Relaxed structures: P-62m CaAgP(10-10) on Pnma SrZnO2(101)

3 cells of CaAgP(10-10) on 2 of SrZnO2(101), with [1-210] along [010]; the film is strained by +1.6% and −4.8% in the plane and +1.3% along its normal. The learned potential PET-MAD placed the film on the substrate, for up to three pairs of terminations. DFT then relaxed up to 6 Å on each side of the interface, with the rest of the substrate held and the rest of the film rigid, and the same atoms of each slab alone.

The strained slab of P-62m CaAgP(10-10) alone (36 Ag, 36 Ca and 36 P atoms), relaxed in r2SCAN+rVV10:
108
Lattice="6.6658 0 0 0 12.7135 0 0 0 38.4" pbc="T T F"
Ca 5.538 1.835 7.485
Ca 5.538 6.073 7.485
Ca 5.538 10.311 7.485
P 3.833 3.955 7.938
P 3.833 8.192 7.938
P 3.833 12.43 7.938
Ag 1.414 3.955 8.639
Ag 1.414 8.193 8.639
Ag 1.414 12.431 8.639
P 0.365 1.835 9.941
Ca 3.213 1.836 9.94
P 0.365 6.073 9.941
Ca 3.213 6.074 9.94
P 0.365 10.311 9.941
Ca 3.213 10.312 9.94
Ag 5.437 3.954 9.994
Ag 5.437 8.192 9.994
Ag 5.437 12.43 9.994
Ag 1.234 3.956 11.56
Ag 1.234 8.194 11.56
Ag 1.234 12.432 11.56
P 3.751 3.955 12.039
P 3.751 8.193 12.039
P 3.751 12.431 12.039
Ca 5.695 1.835 12.517
Ca 5.695 6.073 12.517
Ca 5.695 10.31 12.517
Ca 2.371 1.839 13.584
Ca 2.371 6.077 13.584
Ca 2.371 10.315 13.584
P 0.423 3.95 14.074
P 0.423 8.188 14.074
P 0.423 12.426 14.074
Ag 4.581 3.953 14.584
Ag 4.581 8.191 14.584
Ag 4.581 12.429 14.584
P 3.721 1.835 16.121
Ca 6.532 1.826 16.123
Ag 2.085 3.952 16.122
P 3.721 6.072 16.121
Ca 6.532 6.064 16.123
Ag 2.085 8.19 16.122
P 3.721 10.31 16.121
Ca 6.532 10.302 16.123
Ag 2.085 12.428 16.122
Ag 4.577 3.956 17.661
Ag 4.577 8.193 17.661
Ag 4.577 12.431 17.661
P 0.419 3.955 18.172
P 0.419 8.193 18.172
P 0.419 12.43 18.172
Ca 2.371 1.838 18.662
Ca 2.371 6.075 18.662
Ca 2.371 10.313 18.662
Ca 5.704 1.839 19.727
Ca 5.704 6.077 19.727
Ca 5.704 10.315 19.727
P 3.756 3.95 20.217
P 3.756 8.188 20.217
P 3.756 12.426 20.217
Ag 1.248 3.953 20.727
Ag 1.248 8.191 20.727
Ag 1.248 12.429 20.727
P 0.388 1.835 22.264
Ca 3.199 1.826 22.266
Ag 5.418 3.952 22.265
P 0.388 6.072 22.264
Ca 3.199 6.064 22.266
Ag 5.418 8.19 22.265
P 0.388 10.31 22.264
Ca 3.199 10.302 22.266
Ag 5.418 12.428 22.265
Ag 1.244 3.956 23.805
Ag 1.244 8.193 23.805
Ag 1.244 12.431 23.805
P 3.752 3.955 24.315
P 3.752 8.193 24.315
P 3.752 12.43 24.315
Ca 5.704 1.838 24.805
Ca 5.704 6.075 24.805
Ca 5.704 10.313 24.805
Ca 2.371 1.839 25.87
Ca 2.371 6.077 25.87
Ca 2.371 10.315 25.87
P 0.431 3.955 26.33
P 0.431 8.193 26.33
P 0.431 12.431 26.33
Ag 4.59 3.96 26.835
Ag 4.59 8.198 26.835
Ag 4.59 12.436 26.835
P 3.717 1.838 28.42
Ca 6.559 1.838 28.449
Ag 2.108 3.958 28.374
P 3.717 6.076 28.42
Ca 6.559 6.076 28.449
Ag 2.108 8.195 28.374
P 3.717 10.313 28.42
Ca 6.559 10.314 28.449
Ag 2.108 12.433 28.374
Ag 4.76 3.961 29.762
Ag 4.76 8.199 29.762
Ag 4.76 12.437 29.762
P 0.496 3.956 30.442
P 0.496 8.194 30.442
P 0.496 12.432 30.442
Ca 2.222 1.838 30.89
Ca 2.222 6.076 30.89
Ca 2.222 10.314 30.89

The interface (36 Ag, 36 Ca, 64 O, 36 P, 32 Sr and 32 Zn atoms), relaxed in r2SCAN+rVV10:
236
Lattice="6.6658 0 0 0 12.7135 0 0 0 57.6" pbc="T T F"
Sr 0.834 8.679 6.608
Sr 4.166 8.679 6.608
Zn 0.835 2.182 6.757
Zn 4.168 2.182 6.757
O 2.501 3.225 6.781
O 5.834 3.225 6.781
O 2.498 6.949 6.817
O 5.832 6.949 6.817
O 2.498 10.3 7.341
O 5.831 10.3 7.341
Sr 0.833 5.063 7.358
Sr 4.166 5.063 7.358
O 0.831 0.495 7.464
O 4.163 0.495 7.464
Zn 0.832 11.342 7.757
Zn 4.165 11.342 7.757
Zn 2.499 7.295 8.76
Zn 5.832 7.295 8.76
Sr 2.498 0.746 9.251
Sr 5.831 0.746 9.251
O 2.497 5.438 9.304
O 5.83 5.438 9.304
O 0.833 8.13 9.342
O 4.166 8.13 9.342
O 0.832 11.559 9.794
O 4.165 11.559 9.794
O 0.834 2.646 9.879
O 4.167 2.646 9.879
Zn 2.501 3.643 10.015
Zn 5.834 3.643 10.015
Sr 2.499 9.82 10.466
Sr 5.832 9.82 10.466
Sr 0.833 6.057 11.22
Sr 4.166 6.057 11.22
Zn 0.833 12.179 11.718
Zn 4.166 12.179 11.718
O 2.5 0.517 11.896
O 5.833 0.517 11.896
O 2.5 4.284 11.936
O 5.833 4.284 11.936
O 2.5 7.686 12.312
O 5.833 7.686 12.312
Sr 0.833 2.375 12.534
Sr 4.166 2.375 12.534
O 0.833 10.377 12.452
O 4.166 10.377 12.452
Zn 0.833 8.446 13.061
Zn 4.166 8.446 13.061
Zn 2.5 4.743 13.827
Zn 5.833 4.743 13.827
O 2.5 2.812 14.436
O 5.833 2.812 14.436
Sr 2.5 10.814 14.354
Sr 5.833 10.814 14.354
O 0.833 5.503 14.575
O 4.166 5.503 14.575
O 0.833 8.905 14.951
O 4.166 8.905 14.951
O 0.833 12.672 14.991
O 4.166 12.672 14.991
Zn 2.5 1.01 15.17
Zn 5.833 1.01 15.17
Sr 2.5 7.107 15.709
Sr 5.833 7.107 15.709
Sr 0.833 3.444 16.334
Sr 4.166 3.444 16.334
Zn 0.833 9.541 16.873
Zn 4.166 9.541 16.873
O 2.5 1.647 17.092
O 5.833 1.647 17.092
O 2.5 10.593 17.052
O 5.833 10.593 17.052
O 2.5 5.049 17.468
O 5.833 5.049 17.468
O 0.833 7.739 17.608
O 4.166 7.739 17.608
Sr 0.833 12.451 17.69
Sr 4.166 12.451 17.69
Zn 0.833 5.808 18.216
Zn 4.166 5.808 18.216
Zn 2.5 2.105 18.983
Zn 5.833 2.105 18.983
Sr 2.5 8.176 19.509
Sr 5.833 8.176 19.509
O 2.5 0.174 19.591
O 5.833 0.174 19.591
O 0.833 2.865 19.731
O 4.166 2.865 19.731
O 0.833 6.267 20.107
O 4.166 6.267 20.107
O 0.833 10.034 20.147
O 4.166 10.034 20.147
Zn 2.5 11.086 20.325
Zn 5.833 11.086 20.325
Sr 2.51 4.488 20.815
Sr 5.845 4.489 20.848
Sr 0.84 0.804 21.486
Sr 4.161 0.766 21.567
Zn 0.84 6.92 22.008
Zn 4.161 6.935 22.015
O 5.843 7.962 22.138
O 2.485 7.98 22.185
O 5.849 11.687 22.221
O 2.486 11.636 22.252
O 2.497 2.477 22.559
O 5.908 2.47 22.654
O 4.196 5.164 22.728
Sr 0.794 9.809 22.803
O 0.857 5.186 22.858
Sr 4.166 9.727 22.875
Zn 4.17 3.283 23.236
Zn 0.918 3.309 23.353
Zn 5.736 12.031 24.116
Zn 2.513 12.033 24.154
O 4.129 0.37 24.391
Sr 2.608 5.489 24.718
O 5.882 10.222 24.741
Sr 5.838 5.742 24.76
O 0.845 0.143 24.853
O 4.132 7.623 24.92
O 2.252 10.247 24.928
O 4.179 3.628 25.125
Sr 5.846 1.902 25.243
Zn 2.426 8.437 25.317
O 0.973 3.558 25.377
O 1.05 7.187 25.588
Sr 2.716 1.838 25.718
Zn 5.095 8.931 25.95
Ca 0.593 11.134 26.421
Ca 0.543 3.506 27.665
Ca 0.628 7.396 27.718
P 5.517 1.149 28.052
P 5.383 5.436 28.115
P 5.447 9.525 28.111
Ag 3.011 9.655 28.724
Ag 3.084 1.055 28.807
Ag 3.016 5.361 28.825
Ca 5.002 11.727 29.944
Ag 0.494 1.126 30.058
Ca 4.883 3.227 30.062
P 2.046 3.254 30.093
Ca 4.865 7.494 30.115
Ag 0.501 9.599 30.125
P 2.068 11.704 30.052
Ag 0.419 5.39 30.18
P 2.067 7.49 30.172
Ag 2.945 1.097 31.695
Ag 2.924 5.356 31.726
Ag 2.964 9.651 31.69
P 5.458 1.123 32.148
P 5.464 9.613 32.145
P 5.439 5.362 32.19
Ca 0.721 3.23 32.649
Ca 0.731 11.727 32.623
Ca 0.722 7.495 32.677
Ca 4.075 3.251 33.718
Ca 4.075 7.489 33.718
Ca 4.075 11.726 33.718
P 2.127 1.124 34.209
P 2.127 5.362 34.209
P 2.127 9.6 34.209
Ag 6.285 1.127 34.718
Ag 6.285 5.365 34.718
Ag 6.285 9.602 34.718
Ag 3.789 1.125 36.256
Ca 1.57 3.238 36.258
P 5.425 3.246 36.255
Ag 3.789 5.363 36.256
Ca 1.57 7.475 36.258
P 5.425 7.484 36.255
Ag 3.789 9.601 36.256
Ca 1.57 11.713 36.258
P 5.425 11.722 36.255
Ag 6.28 1.129 37.796
Ag 6.28 5.367 37.796
Ag 6.28 9.605 37.796
P 2.123 1.128 38.306
P 2.123 5.366 38.306
P 2.123 9.604 38.306
Ca 4.074 3.249 38.796
Ca 4.074 7.487 38.796
Ca 4.074 11.725 38.796
Ca 0.742 3.251 39.861
Ca 0.742 7.489 39.861
Ca 0.742 11.726 39.861
P 5.459 1.124 40.352
P 5.459 5.362 40.352
P 5.459 9.6 40.352
Ag 2.952 1.127 40.862
Ag 2.952 5.365 40.862
Ag 2.952 9.602 40.862
Ag 0.456 1.125 42.399
P 2.092 3.246 42.398
Ca 4.903 3.238 42.401
Ag 0.456 5.363 42.399
P 2.092 7.484 42.398
Ca 4.903 7.475 42.401
Ag 0.456 9.601 42.399
P 2.092 11.722 42.398
Ca 4.903 11.713 42.401
Ag 2.947 1.129 43.939
Ag 2.947 5.367 43.939
Ag 2.947 9.605 43.939
P 5.456 1.128 44.449
P 5.456 5.366 44.449
P 5.456 9.604 44.449
Ca 0.741 3.249 44.939
Ca 0.741 7.487 44.939
Ca 0.741 11.725 44.939
Ca 4.075 3.251 46.004
Ca 4.075 7.489 46.004
Ca 4.075 11.726 46.004
P 2.135 1.129 46.465
P 2.135 5.367 46.465
P 2.135 9.605 46.465
Ag 6.294 1.134 46.97
Ag 6.294 5.372 46.97
Ag 6.294 9.61 46.97
Ag 3.811 1.131 48.508
Ag 3.811 5.369 48.508
Ag 3.811 9.607 48.508
Ca 1.597 3.249 48.583
P 5.42 3.249 48.555
Ca 1.597 7.487 48.583
P 5.42 7.487 48.555
Ca 1.597 11.725 48.583
P 5.42 11.725 48.555
Ag 6.464 1.135 49.896
Ag 6.464 5.372 49.896
Ag 6.464 9.61 49.896
P 2.2 1.13 50.576
P 2.2 5.367 50.576
P 2.2 9.605 50.576
Ca 3.926 3.25 51.025
Ca 3.926 7.487 51.025
Ca 3.926 11.725 51.025

The interface (36 Ag, 36 Ca, 64 O, 36 P, 32 Sr and 32 Zn atoms), relaxed in r2SCAN+rVV10:
236
Lattice="6.6658 0 0 0 12.7135 0 0 0 57.6" pbc="T T F"
Zn 2.499 7.335 6.762
Zn 5.832 7.335 6.762
O 0.833 8.261 7.144
O 4.165 8.261 7.144
Sr 2.501 0.733 7.298
Sr 5.834 0.733 7.298
O 2.498 5.578 7.324
O 5.83 5.578 7.324
O 0.834 2.609 7.64
O 4.167 2.609 7.64
Zn 2.501 3.741 7.734
Zn 5.833 3.741 7.734
O 0.833 11.755 7.663
O 4.166 11.755 7.663
Sr 2.499 9.907 8.292
Sr 5.832 9.907 8.292
Sr 0.833 6.048 9.108
Sr 4.165 6.048 9.108
Zn 0.834 12.215 9.622
Zn 4.167 12.215 9.622
O 2.5 0.562 9.818
O 5.833 0.562 9.818
O 2.498 4.25 9.794
O 5.83 4.25 9.794
O 2.5 7.744 10.146
O 5.833 7.744 10.146
O 0.832 10.414 10.281
O 4.165 10.414 10.281
Sr 0.833 2.432 10.382
Sr 4.165 2.432 10.382
Zn 0.834 8.497 10.869
Zn 4.167 8.497 10.869
Zn 2.5 4.743 11.666
Zn 5.833 4.743 11.666
Sr 2.5 10.814 12.192
Sr 5.833 10.814 12.192
O 2.5 2.812 12.274
O 5.833 2.812 12.274
O 0.833 5.503 12.414
O 4.166 5.503 12.414
O 0.833 8.905 12.79
O 4.166 8.905 12.79
O 0.833 12.672 12.83
O 4.166 12.672 12.83
Zn 2.5 1.01 13.009
Zn 5.833 1.01 13.009
Sr 2.5 7.107 13.548
Sr 5.833 7.107 13.548
Sr 0.833 3.444 14.173
Sr 4.166 3.444 14.173
Zn 0.833 9.541 14.712
Zn 4.166 9.541 14.712
O 2.5 1.647 14.931
O 5.833 1.647 14.931
O 2.5 10.593 14.891
O 5.833 10.593 14.891
O 2.5 5.049 15.306
O 5.833 5.049 15.306
O 0.833 7.739 15.446
O 4.166 7.739 15.446
Sr 0.833 12.451 15.528
Sr 4.166 12.451 15.528
Zn 0.833 5.808 16.055
Zn 4.166 5.808 16.055
Zn 2.5 2.105 16.821
Zn 5.833 2.105 16.821
Sr 2.5 8.176 17.348
Sr 5.833 8.176 17.348
O 2.5 0.174 17.43
O 5.833 0.174 17.43
O 0.833 2.865 17.57
O 4.166 2.865 17.57
O 0.833 6.267 17.946
O 4.166 6.267 17.946
O 0.833 10.034 17.986
O 4.166 10.034 17.986
Zn 2.5 11.086 18.164
Zn 5.833 11.086 18.164
Sr 2.5 4.469 18.704
Sr 5.833 4.469 18.704
Sr 0.833 0.806 19.328
Sr 4.166 0.806 19.328
Zn 0.833 6.903 19.868
Zn 4.166 6.903 19.868
O 2.5 7.955 20.046
O 5.833 7.955 20.046
O 2.5 11.722 20.086
O 5.833 11.722 20.086
O 2.5 2.411 20.462
O 5.833 2.411 20.462
O 0.833 5.101 20.602
O 4.166 5.101 20.602
Sr 0.833 9.813 20.684
Sr 4.166 9.813 20.684
Zn 0.836 3.18 21.224
Zn 4.168 3.175 21.222
Zn 5.836 12.15 21.974
Zn 2.501 12.165 21.968
Sr 5.824 5.531 22.428
Sr 2.516 5.509 22.507
O 2.493 10.241 22.509
O 5.832 10.242 22.639
O 0.833 0.208 22.705
O 4.18 0.226 22.67
O 0.779 7.359 23.048
O 0.814 3.656 23.146
O 4.222 3.675 23.12
O 4.195 7.377 23.125
Zn 2.48 8.432 23.192
Zn 5.821 8.462 23.354
Sr 5.861 1.843 23.748
Sr 2.554 1.812 23.785
Sr 4.088 10.763 24.464
Sr 0.844 10.948 24.556
O 2.515 5.334 25.023
O 2.421 8.972 25.055
Zn 0.928 4.199 25.162
Zn 4.121 4.218 25.211
O 5.842 8.966 25.421
O 2.548 12.549 25.401
Sr 0.877 7.243 25.528
O 4.317 2.306 25.592
O 0.738 2.336 25.743
O 5.915 5.16 25.836
Sr 4.028 7.383 25.818
O 5.691 11.973 25.978
Zn 4.174 0.285 26.442
Zn 1.792 1.094 26.718
Ca 5.721 2.432 27.27
Ca 5.855 10.234 27.483
P 3.163 9.713 28.141
P 3.169 5.572 28.226
Ca 5.997 5.568 28.209
Ag 1.788 3.45 28.336
Ag 1.671 11.745 28.438
P 3.359 1.184 28.486
Ag 1.677 7.699 28.494
Ag 4.139 7.736 29.656
Ag 4.086 11.709 29.738
Ag 4.084 3.464 29.767
P 6.55 3.429 30.082
P 6.534 7.615 30.203
P 6.522 11.846 30.177
Ca 1.727 1.239 30.717
Ca 1.787 9.748 30.733
Ca 1.833 5.531 30.754
Ca 5.129 1.236 31.649
Ca 5.156 5.54 31.746
Ca 5.165 9.745 31.724
P 3.201 3.384 32.252
P 3.21 7.633 32.269
P 3.194 11.861 32.282
Ag 0.688 3.379 32.78
Ag 0.704 7.631 32.805
Ag 0.679 11.86 32.772
Ca 2.643 1.264 34.286
P 6.497 1.272 34.284
Ag 4.862 3.39 34.285
Ca 2.643 5.502 34.286
P 6.497 5.51 34.284
Ag 4.862 7.628 34.285
Ca 2.643 9.74 34.286
P 6.497 9.748 34.284
Ag 4.862 11.866 34.285
Ag 0.687 3.394 35.825
Ag 0.687 7.631 35.825
Ag 0.687 11.869 35.825
P 3.195 3.393 36.335
P 3.195 7.631 36.335
P 3.195 11.868 36.335
Ca 5.147 1.276 36.825
Ca 5.147 5.513 36.825
Ca 5.147 9.751 36.825
Ca 1.815 1.277 37.89
Ca 1.815 5.515 37.89
Ca 1.815 9.753 37.89
P 6.532 3.389 38.38
P 6.532 7.626 38.38
P 6.532 11.864 38.38
Ag 4.025 3.391 38.89
Ag 4.025 7.629 38.89
Ag 4.025 11.867 38.89
P 3.164 1.272 40.427
Ca 5.976 1.264 40.429
Ag 1.529 3.39 40.428
P 3.164 5.51 40.427
Ca 5.976 5.502 40.429
Ag 1.529 7.628 40.428
P 3.164 9.748 40.427
Ca 5.976 9.74 40.429
Ag 1.529 11.866 40.428
Ag 4.02 3.394 41.968
Ag 4.02 7.631 41.968
Ag 4.02 11.869 41.968
P 6.528 3.393 42.478
P 6.528 7.631 42.478
P 6.528 11.868 42.478
Ca 1.814 1.276 42.968
Ca 1.814 5.513 42.968
Ca 1.814 9.751 42.968
Ca 5.148 1.277 44.033
Ca 5.148 5.515 44.033
Ca 5.148 9.753 44.033
P 3.199 3.389 44.524
P 3.199 7.626 44.524
P 3.199 11.864 44.524
Ag 0.692 3.391 45.033
Ag 0.692 7.629 45.033
Ag 0.692 11.867 45.033
P 6.512 1.272 46.5
P 6.512 5.51 46.5
P 6.512 9.748 46.5
Ca 2.65 1.272 46.583
Ag 4.876 3.393 46.554
Ca 2.65 5.51 46.583
Ag 4.876 7.631 46.554
Ca 2.65 9.748 46.583
Ag 4.876 11.869 46.554
Ag 0.71 3.394 48.082
Ag 0.71 7.632 48.082
Ag 0.71 11.87 48.082
P 3.182 3.39 48.599
P 3.182 7.628 48.599
P 3.182 11.866 48.599
Ca 5.274 1.271 49.056
Ca 5.274 5.509 49.056
Ca 5.274 9.747 49.056
Ca 1.794 1.273 50.338
Ca 1.794 5.511 50.338
Ca 1.794 9.749 50.338
P 0.017 3.39 50.611
P 0.017 7.628 50.611
P 0.017 11.866 50.611
Ag 4.271 3.389 50.891
Ag 4.271 7.627 50.891
Ag 4.271 11.865 50.891

The strained slab of P-62m CaAgP(10-10) alone (36 Ag, 36 Ca and 36 P atoms), relaxed in r2SCAN+rVV10:
108
Lattice="6.6658 0 0 0 12.7135 0 0 0 35.84" pbc="T T F"
P 3.2 1.271 6.556
Ca 5.986 1.271 6.571
P 3.201 5.508 6.557
Ca 5.986 5.508 6.571
P 3.201 9.746 6.557
Ca 5.986 9.746 6.571
Ag 1.757 3.389 6.732
Ag 1.757 7.627 6.732
Ag 1.757 11.865 6.732
Ag 4.099 3.39 8.08
Ag 4.099 7.627 8.08
Ag 4.099 11.865 8.079
P 6.55 3.389 8.509
P 6.55 7.627 8.51
P 6.551 11.865 8.509
Ca 1.869 1.27 9.083
Ca 1.868 5.508 9.083
Ca 1.869 9.746 9.083
Ca 5.17 1.27 10.123
Ca 5.17 5.508 10.124
Ca 5.17 9.746 10.124
P 3.23 3.389 10.656
P 3.23 7.626 10.656
P 3.23 11.864 10.656
Ag 0.724 3.389 11.159
Ag 0.724 7.627 11.16
Ag 0.724 11.865 11.159
Ca 2.673 1.266 12.672
P 6.528 1.274 12.67
Ag 4.892 3.391 12.671
Ca 2.673 5.503 12.672
P 6.528 5.512 12.67
Ag 4.892 7.629 12.671
Ca 2.673 9.741 12.672
P 6.528 9.75 12.67
Ag 4.892 11.867 12.671
Ag 0.717 3.395 14.21
Ag 0.717 7.633 14.21
Ag 0.717 11.871 14.21
P 3.226 3.394 14.72
P 3.226 7.632 14.72
P 3.226 11.87 14.72
Ca 5.177 1.277 15.211
Ca 5.177 5.515 15.211
Ca 5.177 9.753 15.211
Ca 1.845 1.279 16.276
Ca 1.845 5.517 16.276
Ca 1.845 9.754 16.276
P 6.562 3.39 16.766
P 6.562 7.628 16.766
P 6.562 11.866 16.766
Ag 4.055 3.393 17.276
Ag 4.055 7.631 17.276
Ag 4.055 11.868 17.276
P 3.195 1.274 18.813
Ca 6.006 1.266 18.815
Ag 1.559 3.391 18.814
P 3.195 5.512 18.813
Ca 6.006 5.503 18.815
Ag 1.559 7.629 18.814
P 3.195 9.75 18.813
Ca 6.006 9.741 18.815
Ag 1.559 11.867 18.814
Ag 4.05 3.395 20.354
Ag 4.05 7.633 20.354
Ag 4.05 11.871 20.354
P 6.559 3.394 20.863
P 6.559 7.632 20.863
P 6.559 11.87 20.863
Ca 1.844 1.277 21.354
Ca 1.844 5.515 21.354
Ca 1.844 9.753 21.354
Ca 5.178 1.279 22.419
Ca 5.178 5.517 22.419
Ca 5.178 9.754 22.419
P 3.229 3.39 22.909
P 3.229 7.628 22.909
P 3.229 11.866 22.909
Ag 0.722 3.393 23.419
Ag 0.722 7.631 23.419
Ag 0.722 11.868 23.419
P 6.542 1.274 24.886
Ag 4.906 3.395 24.939
P 6.542 5.512 24.886
Ag 4.906 7.633 24.939
P 6.542 9.749 24.886
Ag 4.906 11.871 24.939
Ca 2.68 1.274 24.969
Ca 2.68 5.512 24.969
Ca 2.68 9.75 24.969
Ag 0.74 3.396 26.467
Ag 0.74 7.633 26.467
Ag 0.74 11.871 26.467
P 3.213 3.392 26.985
P 3.213 7.63 26.985
P 3.213 11.868 26.985
Ca 5.305 1.273 27.442
Ca 5.305 5.51 27.442
Ca 5.305 9.748 27.442
Ca 1.824 1.275 28.724
Ca 1.824 5.513 28.724
Ca 1.824 9.751 28.724
P 0.047 3.392 28.996
P 0.047 7.63 28.996
P 0.047 11.868 28.996
Ag 4.302 3.391 29.276
Ag 4.302 7.629 29.276
Ag 4.302 11.867 29.276
